Relaxed structures from a DFT study of a free-standing (112) film of 6 cation layers cut from tetragonal (P42/nmc) ZrO2; indexed on a 3.6 × 3.6 × 5.2 Å cell, bare

They can include metastable forms, forms that only their symmetry keeps from distorting, and reference structures, such as a clean host or a free molecule. Many lattices were held, and may come from another functional. Learned potentials proposed many of the starting structures, and made any amorphous part.

A film (24 O and 12 Zr atoms), relaxed in r2SCAN+rVV10:
36
Lattice="5.0837 0 0 0 7.2749 0 0 0 23.5" pbc="T T F"
O 1.064 1.417 7.041
O 3.914 5.79 7.011
O 1.458 5.9 7.194
Zr 2.72 4.201 7.448
Zr 2.635 0.289 7.483
O 3.565 2.294 7.543
O 0.91 3.807 8.347
Zr 0.189 1.96 8.791
Zr 0.157 5.769 8.766
O 3.975 0.188 9.117
O 1.454 0.242 9.235
O 3.45 4.594 9.226
O 3.971 2.328 10.616
O 1.433 2.428 10.72
O 0.878 5.184 10.654
Zr 2.728 0.615 10.942
Zr 2.691 4.087 11.107
O 3.422 6.056 11.509
O 0.882 0.302 11.995
Zr 0.148 2.27 12.396
Zr 0.186 5.743 12.56
O 3.421 1.173 12.848
O 3.975 3.93 12.783
O 1.429 4.029 12.885
O 0.91 1.766 14.276
O 3.997 6.113 14.268
O 1.434 6.168 14.385
Zr 2.701 0.586 14.737
Zr 2.732 4.396 14.71
O 3.453 2.549 15.157
O 1.03 4.063 15.964
Zr 0.095 6.067 16.019
Zr 0.181 2.157 16.055
O 4.004 0.457 16.309
O 1.376 0.567 16.489
O 3.611 4.936 16.461

A film (24 O and 12 Zr atoms), relaxed in r2SCAN+rVV10:
36
Lattice="5.0837 0 0 0 7.2749 0 0 0 23.3" pbc="T T F"
O 1.915 2.263 7.04
O 4.325 2.266 6.985
O 1.915 5.902 7.04
O 4.325 5.902 6.985
Zr 3.201 0.446 7.339
Zr 3.202 4.084 7.339
Zr 0.605 2.264 8.557
Zr 0.605 5.902 8.557
O 4.562 0.446 8.813
O 4.562 4.084 8.813
O 1.957 0.445 8.912
O 1.957 4.083 8.912
O 1.116 2.265 10.676
O 1.116 5.902 10.676
O 3.592 2.264 10.786
O 3.592 5.902 10.786
Zr 2.586 0.445 10.974
Zr 2.586 4.083 10.974
Zr 5.031 2.264 12.329
Zr 5.031 5.902 12.329
O 4.025 0.445 12.517
O 4.025 4.083 12.517
O 1.417 0.445 12.625
O 1.417 4.083 12.625
O 0.581 2.264 14.389
O 0.581 5.902 14.389
O 3.06 2.263 14.487
O 3.06 5.901 14.487
Zr 1.933 0.445 14.743
Zr 1.933 4.083 14.743
Zr 4.42 2.263 15.961
Zr 4.42 5.901 15.962
O 0.624 0.446 16.26
O 3.297 0.444 16.315
O 0.623 4.083 16.26
O 3.297 4.082 16.314

A film (24 O and 12 Zr atoms), relaxed in r2SCAN+rVV10 with its symmetry held:
36
Lattice="5.0837 0 0 0 7.2749 0 0 0 23.3" pbc="T T F"
O 1.317 2.045 7.016
O 3.767 5.682 7.016
O 3.774 2.336 7.213
O 1.31 5.974 7.213
Zr 2.462 0.416 7.375
Zr 2.622 4.054 7.375
O 3.852 0.294 8.822
Zr 0.005 2.216 8.757
O 1.232 3.932 8.822
Zr 5.079 5.854 8.757
O 1.287 0.518 9.078
O 3.796 4.155 9.078
O 3.877 2.082 10.592
O 1.206 5.719 10.592
Zr 2.575 0.464 10.851
O 1.336 2.391 10.903
Zr 2.509 4.101 10.851
O 3.748 6.028 10.903
O 1.206 0.319 12.397
Zr 5.05 2.246 12.449
O 3.878 3.957 12.397
Zr 0.033 5.884 12.449
O 3.748 0.628 12.708
O 1.335 4.266 12.708
O 1.255 2.193 14.222
O 3.829 5.83 14.222
Zr 2.537 0.494 14.543
O 3.773 2.416 14.478
Zr 2.547 4.131 14.543
O 1.31 6.054 14.478
Zr 0.08 2.294 15.925
Zr 5.003 5.931 15.925
O 3.852 0.374 16.087
O 1.232 4.011 16.087
O 1.225 0.666 16.284
O 3.858 4.303 16.284
